Relaxed point defects in KCuS4Ir2 (P-3m1)

Each is one defect in a periodic cell, named by the atoms that it adds and removes. Nearby atoms may have rearranged, and its site needn't be the most stable one. Unless it was free, the lattice is the bulk crystal's, which may come from another functional.

S in place of one Ir atom (Cu7Ir13K7S29, charge -1), loosely relaxed in r2SCAN:
56
Lattice="7.3015 6.3233 0 -1.8254 9.4849 0 0 0 13.3435" pbc="T T T"
K 3.655 6.326 0.018
S -0.217 2.283 2.168
S 0.034 8.136 2.19
S 2.007 11.724 2.221
S 1.832 5.254 2.262
S 5.51 5.29 2.251
S 3.624 8.465 2.252
S 0.013 10.575 2.302
S 5.465 11.61 2.263
Ir -0.003 4.237 3.435
Ir 3.66 4.247 3.441
Ir 1.86 7.366 3.442
Ir 5.462 7.399 3.406
Ir 3.642 10.543 3.45
Ir 5.47 13.715 3.445
S 0.012 6.306 4.57
S 3.693 6.343 4.551
S 5.442 9.49 4.564
S 3.658 12.695 4.575
S 1.818 3.342 4.664
S 7.143 6.278 4.673
S 1.975 9.377 4.697
Cu 1.772 3.778 6.724
Cu 0.229 6.081 6.677
Cu 6.645 6.065 6.726
Cu 3.84 6.438 6.726
Cu 2.436 9.111 6.742
Cu 5.129 9.239 6.681
Cu 3.674 13.081 6.682
S 1.817 3.217 8.785
S 0.041 6.281 8.793
S 7.245 6.293 8.788
S 1.895 9.451 8.796
S 5.428 9.453 8.802
S 3.66 12.708 8.792
S 3.672 6.334 8.892
Ir -0.015 2.097 9.892
Ir 0.012 8.41 9.876
Ir 1.829 11.608 9.875
Ir 5.473 11.594 9.898
Ir 1.816 5.257 9.991
Ir 5.489 5.26 10.012
Ir 3.653 8.437 10.022
S 0.003 10.529 11.001
S -0.036 4.171 11.052
S 3.635 4.176 11.119
S 1.79 7.39 11.12
S 5.516 7.378 11.141
S 3.62 10.596 11.06
S 5.53 13.688 11.067
K 1.807 3.132 13.302
K 0.018 6.154 13.279
K -1.765 9.484 13.331
K 1.796 9.513 13.315
K 5.332 9.545 13.267
K 3.745 12.736 13.293

S in place of one Ir atom (Cu7Ir13K7S29, charge -3), loosely relaxed in r2SCAN:
56
Lattice="7.3015 6.3233 0 -1.8254 9.4849 0 0 0 13.3435" pbc="T T T"
K 3.654 6.345 0.089
K -1.698 9.534 0.132
K 1.75 9.511 0.114
S -0.01 7.997 2.03
S -0.329 2.229 2.159
S 0.156 11.085 2.159
S 2.147 11.749 2.204
S 1.835 5.214 2.258
S 5.498 5.294 2.278
S 3.632 8.451 2.295
S 5.459 11.573 2.294
Ir -0.015 4.205 3.443
Ir 1.829 7.342 3.395
Ir 5.47 13.681 3.432
Ir 3.681 4.25 3.455
Ir 5.421 7.375 3.462
Ir 3.666 10.533 3.483
S 1.839 3.316 4.639
S 0.03 6.305 4.568
S 3.588 6.335 4.609
S 7.227 6.27 4.612
S 5.454 9.456 4.609
S 3.671 12.7 4.602
S 1.893 9.363 4.654
Cu 1.89 3.915 6.686
Cu 6.902 5.997 6.674
Cu 0.555 6.133 6.676
Cu 2.31 8.986 6.705
Cu 5.1 9.307 6.701
Cu 3.694 13.073 6.695
Cu 3.246 6.286 6.754
S 1.834 3.232 8.762
S 0.063 6.284 8.796
S 1.893 9.434 8.788
S 5.409 9.453 8.804
S 3.66 12.702 8.793
S 5.451 15.755 8.764
S 3.625 6.328 8.902
Ir -0.012 2.085 9.863
Ir 0.022 8.41 9.892
Ir 1.829 11.606 9.873
Ir 5.46 11.59 9.903
Ir 1.816 5.253 10.033
Ir 5.492 5.261 9.986
Ir 3.647 8.431 10.034
S -0.068 4.138 11.028
S 0 10.533 11.003
S 3.669 4.181 11.121
S 5.528 7.365 11.141
S 3.604 10.592 11.083
S 5.53 13.701 11.06
S 1.795 7.395 11.163
K 1.773 3.237 13.187
K -0.001 6.063 13.232
K 5.284 9.541 13.284
K 3.814 12.79 13.311

S in place of one Ir atom (Cu7Ir13K7S29, charge +2, atomic moments summing to 0.8 μB), loosely relaxed in r2SCAN:
56
Lattice="7.3015 6.3233 0 -1.8254 9.4849 0 0 0 13.3435" pbc="T T T"
S 1.821 5.29 2.215
S 5.477 5.263 2.213
S 3.644 8.457 2.213
S 5.467 11.606 2.227
S 0.051 2.094 2.324
S 0.007 8.488 2.328
S 1.757 11.573 2.36
Ir 0.014 4.22 3.391
Ir 3.638 4.231 3.407
Ir 1.828 7.409 3.404
Ir 5.484 7.39 3.373
Ir 3.637 10.538 3.413
Ir 5.476 13.724 3.397
S 0.002 10.572 3.572
S -0.003 6.319 4.522
S 3.663 6.352 4.488
S 5.464 9.49 4.515
S 3.655 12.673 4.529
S 1.812 3.414 4.628
S 7.059 6.217 4.648
S 2.053 9.36 4.667
Cu 0.13 6.158 6.648
Cu 1.743 3.628 6.714
Cu 6.7 6.062 6.731
Cu 3.805 6.479 6.664
Cu 2.42 9.156 6.735
Cu 5.232 9.333 6.659
Cu 3.729 12.886 6.657
S 1.826 3.186 8.783
S 0.026 6.296 8.769
S 3.671 6.347 8.821
S 7.271 6.314 8.781
S 1.875 9.466 8.779
S 5.44 9.467 8.792
S 3.666 12.682 8.779
Ir -0.004 2.104 9.886
Ir 1.821 5.258 9.927
Ir 5.487 5.274 9.947
Ir 0.01 8.42 9.86
Ir 1.836 11.592 9.867
Ir 5.476 11.594 9.886
Ir 3.649 8.437 9.968
S -0.018 4.207 11.038
S 0.006 10.529 11.007
S 5.502 13.691 11.032
S 3.642 4.187 11.056
S 1.793 7.376 11.061
S 5.503 7.384 11.08
S 3.648 10.57 11.051
K 3.646 6.327 13.25
K 1.811 3.161 13.253
K -0.006 6.328 13.3
K -1.804 9.468 13.263
K 1.828 9.503 13.253
K 5.48 9.485 13.297
K 3.64 12.656 13.278

S in place of one Ir atom (Cu7Ir13K7S29, charge -2, atomic moments summing to 0.7 μB), loosely relaxed in r2SCAN:
56
Lattice="7.3015 6.3233 0 -1.8254 9.4849 0 0 0 13.3435" pbc="T T T"
K 1.785 9.512 0.029
K 3.658 6.334 0.063
K -1.726 9.517 0.068
S -0.003 8.083 2.105
S -0.317 2.235 2.154
S 0.171 10.89 2.214
S 2.107 11.722 2.197
S 1.825 5.216 2.257
S 5.503 5.286 2.273
S 3.629 8.457 2.282
S 5.462 11.577 2.276
Ir -0.016 4.211 3.441
Ir 3.664 4.238 3.444
Ir 1.83 7.349 3.393
Ir 5.478 13.688 3.433
Ir 5.431 7.375 3.452
Ir 3.662 10.538 3.478
S 0.035 6.298 4.571
S 3.608 6.321 4.583
S 7.208 6.269 4.627
S 5.449 9.465 4.593
S 3.665 12.693 4.589
S 1.83 3.338 4.666
S 1.918 9.363 4.663
Cu 1.881 3.899 6.713
Cu 6.883 5.992 6.688
Cu 0.524 6.145 6.682
Cu 3.293 6.298 6.745
Cu 2.313 9.006 6.718
Cu 5.133 9.361 6.693
Cu 3.715 13.029 6.687
S 1.829 3.241 8.779
S 0.068 6.296 8.803
S 1.885 9.436 8.792
S 5.411 9.46 8.804
S 3.663 12.704 8.794
S 5.442 15.761 8.772
S 3.622 6.329 8.898
Ir -0.013 2.095 9.863
Ir 0.015 8.422 9.895
Ir 1.822 11.605 9.868
Ir 5.473 11.593 9.899
Ir 1.817 5.262 10.037
Ir 5.483 5.267 9.988
Ir 3.641 8.433 10.026
S -0.058 4.149 11.046
S -0.006 10.543 11.008
S 3.659 4.172 11.123
S 5.524 7.376 11.131
S 3.611 10.601 11.058
S 5.522 13.704 11.057
S 1.789 7.4 11.158
K 1.778 3.194 13.253
K 0 6.109 13.27
K 5.29 9.546 13.272
K 3.797 12.771 13.303

K in place of one S atom (Cu7Ir14K8S27, charge +1), loosely relaxed in r2SCAN:
56
Lattice="7.3015 6.3233 0 -1.8254 9.4849 0 0 0 13.3435" pbc="T T T"
K 5.484 9.506 0.03
K 3.66 12.659 0.01
S 1.821 5.397 2.242
S -0.001 2.193 2.325
S 3.669 8.523 2.286
S 1.778 11.706 2.268
S 5.502 11.794 2.316
S 5.563 5.418 2.356
S -0.055 8.558 2.372
Ir 3.653 4.341 3.372
Ir -0.003 4.371 3.438
Ir 1.839 7.503 3.426
Ir 5.488 7.481 3.418
Ir -0.016 10.638 3.415
Ir 3.638 10.671 3.352
Ir 5.48 13.943 3.61
S 1.859 3.338 4.54
S 3.647 6.416 4.543
S 1.853 9.609 4.533
S 5.407 9.67 4.547
S 3.606 12.745 4.54
S 0.04 6.453 4.578
K -0.028 1.67 6.301
Cu 5.449 14.398 6.324
Cu 2.292 3.689 6.641
Cu 4.849 9.96 6.641
Cu 3.469 6.175 6.663
Cu 0.048 6.311 6.689
Cu 2.1 9.617 6.656
Cu 3.607 12.49 6.663
S 5.485 15.477 8.523
S 1.927 3.135 8.705
S 5.382 9.444 8.686
S 0.012 6.188 8.807
S 3.628 6.212 8.79
S 1.853 9.403 8.771
S 3.655 12.514 8.803
Ir 0.003 1.992 9.704
Ir 5.492 5.147 9.858
Ir 1.829 5.161 9.936
Ir -0.008 8.307 9.853
Ir 3.651 8.338 9.891
Ir 1.831 11.492 9.906
Ir 5.468 11.473 9.917
S 5.546 7.294 10.937
S -0.073 10.452 10.934
S -0.013 4.007 10.973
S 5.482 13.62 11.039
S 3.67 4.133 11.076
S 1.823 7.309 11.076
S 3.639 10.427 11.085
K 0.02 0.024 13.319
K 1.805 3.166 13.317
K 0.004 6.265 13.259
K 3.729 6.342 13.299
K 1.753 9.487 13.341

K in place of one S atom (Cu7Ir14K8S27, charge +3), loosely relaxed in r2SCAN:
56
Lattice="7.3015 6.3233 0 -1.8254 9.4849 0 0 0 13.3435" pbc="T T T"
S 1.839 5.181 2.22
S 5.487 11.518 2.248
S 0.013 1.981 2.272
S 5.499 5.197 2.319
S 3.676 8.315 2.266
S -0.01 8.381 2.286
S 1.786 11.528 2.264
Ir -0.013 4.133 3.335
Ir 3.641 10.447 3.285
Ir 5.476 13.604 3.299
Ir 3.641 4.106 3.382
Ir 1.853 7.286 3.363
Ir 5.483 7.289 3.35
Ir -0.009 10.455 3.378
S 1.769 3.082 4.534
S 0.053 6.193 4.505
S 3.641 6.223 4.513
S 1.847 9.397 4.504
S 5.453 9.409 4.469
S 3.658 12.519 4.492
K -1.194 8.578 6.137
Cu 0.332 5.864 6.63
Cu 3.428 6.326 6.633
Cu 2.193 9.578 6.609
Cu 5.156 9.611 6.593
Cu 3.587 12.262 6.611
Cu 1.755 3.34 6.667
Cu -0.222 2.069 7.442
S 0.02 6.324 8.72
S 7.251 6.478 8.738
S 1.867 9.555 8.725
S 3.635 12.665 8.714
S 1.807 3.235 8.816
S 3.593 6.386 8.76
S 5.42 9.544 8.761
Ir 5.453 5.33 9.826
Ir -0.014 8.503 9.793
Ir 1.803 5.331 9.936
Ir 3.623 8.478 9.898
Ir 1.836 11.629 9.878
Ir 5.462 11.648 9.862
Ir -0.014 2.159 10.006
S 5.47 13.767 10.945
S 3.671 4.25 11.015
S 5.435 7.385 11.046
S 1.77 7.453 11.007
S 0.004 10.543 11.016
S 3.645 10.595 11.033
S -0.037 4.296 11.078
K 1.811 3.143 13.252
K 3.609 6.289 13.275
K -0.003 6.359 13.307
K 5.482 9.448 13.299
K 1.844 9.476 13.312
K 3.666 12.659 13.286
K 5.47 15.766 13.296

K in place of one S atom (Cu7Ir14K8S27, charge +2, atomic moments summing to 0.7 μB), loosely relaxed in r2SCAN:
56
Lattice="7.3015 6.3233 0 -1.8254 9.4849 0 0 0 13.3435" pbc="T T T"
S 1.831 5.183 2.219
S 5.485 11.532 2.239
S 0 1.985 2.259
S 5.491 5.204 2.286
S 3.679 8.318 2.261
S -0.016 8.382 2.264
S 1.79 11.531 2.251
Ir -0.018 4.133 3.339
Ir 3.647 10.454 3.296
Ir 5.47 13.634 3.315
Ir 3.635 4.115 3.381
Ir 1.846 7.291 3.363
Ir 5.494 7.278 3.367
Ir -0.023 10.455 3.362
S 1.767 3.084 4.524
S 0.038 6.198 4.497
S 3.64 6.224 4.515
S 1.847 9.405 4.493
S 5.453 9.413 4.48
S 3.648 12.537 4.484
K -1.074 8.652 6.121
Cu 0.306 5.852 6.62
Cu 3.43 6.305 6.639
Cu 2.208 9.591 6.6
Cu 5.173 9.633 6.605
Cu 3.612 12.291 6.606
Cu 1.747 3.329 6.663
Cu -0.223 2.06 7.44
S 0.018 6.311 8.714
S 7.245 6.468 8.732
S 1.872 9.55 8.72
S 3.638 12.658 8.718
S 1.803 3.223 8.816
S 3.595 6.371 8.765
S 5.421 9.54 8.774
Ir 5.448 5.322 9.834
Ir -0.013 8.49 9.789
Ir 1.8 5.319 9.928
Ir 3.623 8.468 9.901
Ir 1.83 11.623 9.877
Ir 5.462 11.647 9.868
Ir -0.018 2.152 10.012
S 3.663 4.242 11.03
S 1.765 7.444 11.008
S 0.003 10.531 11.021
S 3.639 10.588 11.039
S 5.472 13.767 10.955
S -0.04 4.291 11.089
S 5.432 7.376 11.059
K 1.804 3.135 13.259
K 3.604 6.286 13.28
K -0.011 6.354 13.311
K 5.477 9.45 13.306
K 1.846 9.466 13.326
K 3.667 12.658 13.291
K 5.465 15.767 13.296

Cu in place of one S atom (Cu8Ir14K7S27, charge +1), loosely relaxed in r2SCAN:
56
Lattice="7.3015 6.3233 0 -1.8254 9.4849 0 0 0 13.3435" pbc="T T T"
K 1.839 9.457 0.007
S 1.831 5.241 2.238
S -0.004 2.052 2.262
S 5.486 5.248 2.29
S -0.017 8.413 2.276
S 3.679 8.398 2.3
S 1.804 11.553 2.302
S 5.456 11.592 2.294
Ir -0.015 4.196 3.379
Ir 3.64 4.179 3.415
Ir 5.519 7.32 3.416
Ir 1.833 7.352 3.396
Ir -0.053 10.483 3.409
Ir 3.644 10.511 3.423
Ir 5.472 13.731 3.411
S 1.771 3.129 4.522
S 0.009 6.301 4.523
S 3.651 6.287 4.533
S 1.803 9.441 4.541
S 5.502 9.452 4.531
S 3.638 12.634 4.545
Cu -1.821 9.474 4.879
Cu 0.096 6.221 6.648
Cu 1.696 3.17 6.661
Cu 3.599 6.313 6.657
Cu 5.577 9.44 6.665
Cu 1.844 9.476 6.663
Cu 3.626 12.597 6.661
Cu 0.015 1.319 6.98
S -1.819 9.484 8.727
S 1.822 3.15 8.804
S 0.019 6.295 8.772
S 3.642 6.318 8.779
S 1.842 9.483 8.781
S 5.495 9.459 8.804
S 3.657 12.631 8.775
Ir 0.004 2.075 9.93
Ir 1.827 5.26 9.918
Ir 5.473 5.263 9.87
Ir 0.007 8.42 9.864
Ir 3.652 8.413 9.905
Ir 1.835 11.58 9.903
Ir 5.482 11.581 9.894
S 1.81 7.374 11.048
S 5.474 13.694 11.021
S -0.004 4.204 11.071
S 3.668 4.207 11.054
S 5.469 7.347 11.059
S 0.013 10.502 11.054
S 3.651 10.528 11.056
K 1.832 3.124 13.315
K -0.013 6.313 13.328
K 3.643 6.308 13.327
K 5.479 9.466 13.328
K 3.65 12.637 13.324
K 5.472 15.771 13.316

Cu in place of one S atom (Cu8Ir14K7S27, charge -1), loosely relaxed in r2SCAN:
56
Lattice="7.3015 6.3233 0 -1.8254 9.4849 0 0 0 13.3435" pbc="T T T"
K 0.015 6.295 0.011
K 3.665 6.34 0.004
K 1.81 9.512 0.037
K 3.679 12.655 0.026
Cu -0.034 2.078 2.227
S 1.848 5.272 2.242
S -0.005 8.443 2.237
S 5.47 5.293 2.262
S 3.638 8.42 2.271
S 1.852 11.609 2.27
S 5.488 11.597 2.266
Ir 0.052 4.212 3.401
Ir 3.649 4.232 3.421
Ir 1.803 7.366 3.414
Ir 5.453 7.383 3.377
Ir 3.66 10.534 3.42
Ir 0.017 10.604 3.407
Ir 5.477 13.714 3.419
S -0.007 0.058 4.505
S 1.836 3.188 4.544
S 1.842 9.451 4.548
S 5.515 9.469 4.512
S 3.65 12.653 4.544
S -0.002 6.339 4.556
S 3.518 6.263 4.648
Cu 0.011 0.06 6.641
Cu 1.811 3.743 6.665
Cu 3.057 6.011 6.733
Cu 0.485 6.061 6.666
Cu 1.858 9.37 6.67
Cu 5.541 9.5 6.651
Cu 3.623 12.657 6.668
S 1.826 3.217 8.791
S 0.053 6.292 8.802
S 3.615 6.304 8.82
S -1.815 9.489 8.771
S 1.838 9.481 8.794
S 5.482 9.481 8.784
S 3.661 12.649 8.791
Ir 0.001 2.11 9.912
Ir 5.481 5.264 9.918
Ir 0.012 8.429 9.913
Ir 3.647 8.428 9.93
Ir 1.833 11.599 9.908
Ir 5.481 11.585 9.915
Ir 1.831 5.266 10.016
S -0.028 4.191 11.103
S 3.685 4.197 11.103
S 1.821 7.408 11.113
S 5.477 7.369 11.071
S -0.002 10.545 11.06
S 3.641 10.541 11.072
S 5.487 13.69 11.058
K 1.865 3.177 13.318
K 5.416 9.493 13.335
K 5.479 15.77 13.294

Cu in place of one S atom (Cu8Ir14K7S27, charge -3), loosely relaxed in r2SCAN:
56
Lattice="7.3015 6.3233 0 -1.8254 9.4849 0 0 0 13.3435" pbc="T T T"
K 1.826 3.213 0.053
K 0.011 6.325 0.064
K 3.62 6.309 0.056
S -0.043 2.188 2.198
S 5.438 5.274 2.18
S -0.048 8.471 2.22
S 1.776 5.307 2.307
S 3.589 8.49 2.302
S 1.836 11.633 2.28
S 5.42 11.577 2.308
Ir 5.464 7.387 3.231
Ir -0.091 10.584 3.286
Ir 5.411 13.772 3.309
Ir -0.057 4.234 3.446
Ir 3.622 4.25 3.41
Ir 1.771 7.436 3.421
Ir 3.609 10.571 3.482
S 1.772 3.141 4.574
S -0.094 6.436 4.575
S 3.693 6.364 4.556
S 5.472 9.401 4.597
S 1.664 9.529 4.573
S 3.635 12.732 4.584
Cu 7.239 6.409 4.761
Cu 1.265 2.117 6.566
Cu 4.788 6.271 6.554
Cu 6.082 8.557 6.604
Cu 4.239 13.637 6.584
Cu -0.475 7.084 6.662
Cu 0.907 9.506 6.671
Cu -1.802 9.449 6.982
S 1.791 3.049 8.689
S 3.822 6.282 8.693
S -0.004 6.427 8.739
S 5.584 9.392 8.714
S 3.7 12.716 8.708
S 1.764 9.436 8.751
S -1.775 9.447 9.098
Ir 1.86 5.252 9.788
Ir 3.701 8.391 9.849
Ir 1.823 11.56 9.87
Ir 5.506 11.598 9.852
Ir 0.036 2.1 10.046
Ir 5.504 5.232 10.058
Ir 0.045 8.401 10.087
S 3.577 4.165 11.017
S 0.049 4.29 11.018
S 1.935 7.291 11.042
S 3.677 10.517 10.978
S 5.433 7.394 11.156
S 0.08 10.566 11.192
S 5.489 13.59 11.182
K 7.285 6.346 13.327
K 1.862 9.452 13.326
K 5.461 9.55 13.287
K 3.582 12.607 13.298

Cu in place of one S atom (Cu8Ir14K7S27, charge -2, atomic moments summing to 0.8 μB), loosely relaxed in r2SCAN:
56
Lattice="7.3015 6.3233 0 -1.8254 9.4849 0 0 0 13.3435" pbc="T T T"
K 0 6.288 0.013
K 3.655 6.34 0.014
K 1.794 9.504 0.041
K 5.424 9.5 0.01
K 3.661 12.667 0.039
Cu -0.011 2.102 2.215
S 1.817 5.281 2.229
S 5.459 5.3 2.253
S 0.002 8.423 2.252
S 3.64 8.433 2.252
S 1.829 11.587 2.254
S 5.467 11.629 2.254
Ir -0.011 4.245 3.368
Ir 3.622 4.224 3.398
Ir 1.819 7.366 3.404
Ir 5.444 7.395 3.393
Ir 3.651 10.544 3.402
Ir 0.002 10.555 3.365
Ir 5.465 13.718 3.42
S 1.786 3.163 4.502
S 7.284 6.383 4.5
S 5.492 9.489 4.504
S 3.621 12.656 4.537
S 3.559 6.268 4.607
S 0.005 6.384 4.59
S 1.914 9.422 4.597
Cu 1.857 3.774 6.633
Cu 7.28 6.348 6.638
Cu 3.094 6.041 6.706
Cu 0.558 6.069 6.673
Cu 2.092 9.3 6.699
Cu 5.403 9.499 6.652
Cu 3.57 12.638 6.667
S 1.834 3.215 8.769
S 0.056 6.292 8.797
S 3.623 6.315 8.821
S -1.815 9.482 8.77
S 1.863 9.474 8.809
S 5.466 9.478 8.794
S 3.659 12.648 8.793
Ir 0.003 2.104 9.91
Ir 5.483 5.265 9.927
Ir 0.017 8.426 9.914
Ir 1.836 11.599 9.916
Ir 5.478 11.586 9.922
Ir 1.832 5.264 10.009
Ir 3.651 8.431 9.964
S -0.025 4.187 11.099
S 3.682 4.2 11.104
S 1.815 7.397 11.125
S 5.485 7.361 11.094
S -0.003 10.548 11.063
S 3.641 10.55 11.1
S 5.492 13.693 11.065
K 1.856 3.18 13.332
K -1.81 9.45 13.331

Cu in place of one Ir atom (Cu8Ir13K7S28, charge -2), loosely relaxed in r2SCAN:
56
Lattice="7.3015 6.3233 0 -1.8254 9.4849 0 0 0 13.3435" pbc="T T T"
K 1.807 3.144 0.048
K 0.007 6.252 0.031
K 3.651 6.323 0.008
K 1.805 9.512 0.038
K 5.399 9.519 0.032
K 3.701 12.682 0.006
K -1.78 9.493 0.062
S -0.061 2.158 2.185
S 5.483 5.27 2.238
S 0.018 8.363 2.221
S 1.872 11.623 2.197
S 5.467 11.599 2.249
S 1.823 5.273 2.253
S 3.631 8.429 2.258
Cu -0.024 10.536 3.197
Ir -0.001 4.223 3.412
Ir 3.645 4.23 3.4
Ir 1.834 7.373 3.433
Ir 5.464 7.37 3.395
Ir 3.648 10.526 3.412
Ir 5.459 13.702 3.417
S 3.67 6.308 4.533
S 5.451 9.472 4.537
S 3.635 12.672 4.536
S 1.818 3.262 4.6
S -0.007 6.304 4.551
S 7.192 6.28 4.609
S 1.905 9.434 4.611
Cu 1.819 3.719 6.678
Cu 6.723 6.048 6.684
Cu 0.182 6.101 6.673
Cu 3.875 6.209 6.688
Cu 2.323 9.269 6.682
Cu 5.17 9.339 6.667
Cu 3.659 13.081 6.662
S 1.832 3.222 8.774
S 0.039 6.292 8.797
S 7.248 6.297 8.774
S 1.891 9.468 8.774
S 5.441 9.471 8.795
S 3.659 12.708 8.79
S 3.677 6.313 8.855
Ir -0.004 2.106 9.889
Ir 0.009 8.425 9.878
Ir 1.834 11.602 9.885
Ir 5.477 11.597 9.908
Ir 1.827 5.264 9.982
Ir 5.485 5.267 10.007
Ir 3.656 8.437 9.983
S 0 10.536 11.024
S -0.026 4.189 11.072
S 3.636 4.175 11.124
S 1.798 7.4 11.109
S 5.514 7.394 11.129
S 3.635 10.572 11.071
S 5.524 13.697 11.08

Cu in place of one Ir atom (Cu8Ir13K7S28, charge -1, atomic moments summing to 0.9 μB), loosely relaxed in r2SCAN:
56
Lattice="7.3015 6.3233 0 -1.8254 9.4849 0 0 0 13.3435" pbc="T T T"
K 0.021 6.311 0.026
K 3.654 6.316 0.003
K -1.806 9.489 0.003
K 1.821 9.499 0.022
K 5.454 9.501 0.046
K 1.813 3.149 0.052
S 1.948 11.658 2.131
S 5.482 5.271 2.245
S 5.479 11.587 2.249
S -0.007 2.078 2.253
S 1.822 5.288 2.254
S -0.019 8.423 2.263
S 3.638 8.43 2.262
Ir 0.007 4.2 3.399
Ir 3.648 4.225 3.381
Ir 1.812 7.391 3.43
Ir 5.464 7.356 3.414
Cu 0.001 10.544 3.412
Ir 3.65 10.539 3.409
Ir 5.453 13.695 3.418
S -0.017 6.293 4.536
S 3.652 6.306 4.533
S 1.835 9.5 4.545
S 5.472 9.476 4.536
S 3.63 12.666 4.529
S 1.842 3.206 4.554
S 7.127 6.224 4.674
Cu 1.821 3.405 6.672
Cu 3.96 6.121 6.67
Cu 0.019 6.175 6.665
Cu 1.937 9.472 6.655
Cu 5.495 9.474 6.667
Cu 3.65 13.045 6.663
Cu 6.72 6.024 6.752
S 1.831 3.188 8.795
S 0.021 6.311 8.791
S 3.696 6.298 8.816
S 7.254 6.306 8.823
S 1.855 9.492 8.771
S 5.483 9.493 8.795
S 3.661 12.706 8.8
Ir -0.004 2.115 9.919
Ir 1.834 5.268 9.939
Ir 0.013 8.432 9.893
Ir 3.661 8.435 9.918
Ir 1.834 11.6 9.902
Ir 5.484 11.604 9.916
Ir 5.478 5.27 10.015
S 0.007 10.537 11.05
S -0.007 4.216 11.075
S 3.62 4.189 11.114
S 1.827 7.395 11.069
S 5.481 7.409 11.111
S 3.646 10.541 11.058
S 5.53 13.701 11.085
K 3.734 12.688 13.272

Ir in place of one S atom (Cu7Ir15K7S27, charge +1, atomic moments summing to 1.9 μB), loosely relaxed in r2SCAN:
56
Lattice="7.3015 6.3233 0 -1.8254 9.4849 0 0 0 13.3435" pbc="T T T"
K 3.651 6.306 0.01
S -0.028 2.128 2.24
S 0.009 8.399 2.243
S 3.63 8.452 2.248
S 1.865 11.628 2.227
S 1.836 5.27 2.282
S 5.483 5.276 2.298
S 5.487 11.559 2.25
Ir 0.008 10.545 3.345
Ir 0 4.212 3.418
Ir 3.656 4.218 3.428
Ir 1.827 7.379 3.424
Ir 5.459 7.398 3.449
Ir 3.65 10.542 3.41
Ir 5.491 13.686 3.436
S 1.822 3.127 4.538
S 1.796 9.508 4.534
S 0.014 6.308 4.551
S 3.636 6.319 4.555
Ir -1.781 9.512 4.56
S 5.466 9.507 4.553
S 3.645 12.635 4.552
Cu 1.763 2.75 6.669
Cu 3.69 6.31 6.666
Cu -0.064 6.417 6.675
Cu 5.556 9.455 6.675
Cu 1.435 9.66 6.667
Cu 3.663 12.649 6.672
Cu -1.259 9.795 6.83
S 1.803 3.108 8.8
S 3.66 6.316 8.777
S -0.017 6.351 8.802
S 1.768 9.497 8.796
S 5.497 9.481 8.802
S 3.64 12.643 8.795
S -1.798 9.499 8.881
Ir 1.822 5.268 9.884
Ir 5.462 5.262 9.919
Ir 3.644 8.422 9.886
Ir 1.807 11.586 9.931
Ir 5.463 11.594 9.915
Ir -0.008 2.101 9.974
Ir -0.009 8.429 9.977
S -0.001 4.239 11.063
S 3.631 4.22 11.053
S 1.846 7.352 11.059
S 5.43 7.369 11.074
S 0.002 10.546 11.122
S 3.638 10.522 11.053
S 5.453 13.682 11.091
K 1.819 3.187 13.328
K 0.016 6.313 13.308
K 7.285 6.321 13.316
K 1.824 9.479 13.307
K 5.466 9.488 13.27
K 3.654 12.646 13.291

Ir in place of one S atom (Cu7Ir15K7S27, charge -1), loosely relaxed in r2SCAN:
56
Lattice="7.3015 6.3233 0 -1.8254 9.4849 0 0 0 13.3435" pbc="T T T"
K 1.824 3.195 0.033
K 7.287 6.329 0.008
K 0.027 6.325 0.055
K 3.641 6.318 0.062
S -0.012 2.159 2.211
S 3.545 8.519 2.22
S 5.458 11.553 2.234
S 1.884 11.667 2.231
S 1.828 5.305 2.308
S 5.473 5.275 2.261
S -0.02 8.451 2.271
Ir 5.421 7.441 3.292
Ir 0.007 10.606 3.336
Ir -0.014 4.228 3.421
Ir 3.656 4.256 3.438
Ir 1.794 7.427 3.446
Ir 3.635 10.566 3.438
Ir 5.472 13.712 3.418
S 5.471 9.466 4.545
S 1.764 9.553 4.547
S 1.797 3.155 4.56
S -0.026 6.338 4.56
S 3.684 6.384 4.55
Ir 7.256 6.411 4.564
S 3.649 12.685 4.561
Cu 1.472 2.484 6.637
Cu 4.426 6.448 6.623
Cu 5.84 8.828 6.63
Cu -0.139 6.497 6.672
Cu 1.405 9.633 6.665
Cu 3.738 12.914 6.674
Cu 7.178 6.606 6.859
S 3.762 6.302 8.729
S 1.783 3.064 8.751
S -0.007 6.359 8.781
S 5.54 9.417 8.756
S 1.788 9.475 8.776
S 3.66 12.674 8.795
S -0.001 0.001 8.959
Ir 1.835 5.247 9.832
Ir 3.675 8.401 9.876
Ir 1.815 11.571 9.907
Ir 5.489 11.584 9.887
Ir 0.001 2.097 10.024
Ir 5.478 5.249 10.001
Ir 0.018 8.417 9.983
S 0.025 4.265 11.05
S 1.873 7.318 11.034
S 3.658 10.511 11.029
S 3.594 4.196 11.053
S 5.425 7.375 11.127
S 0.033 10.54 11.136
S 5.498 13.641 11.125
K 1.802 9.492 13.316
K 5.464 9.489 13.311
K 3.65 12.644 13.283
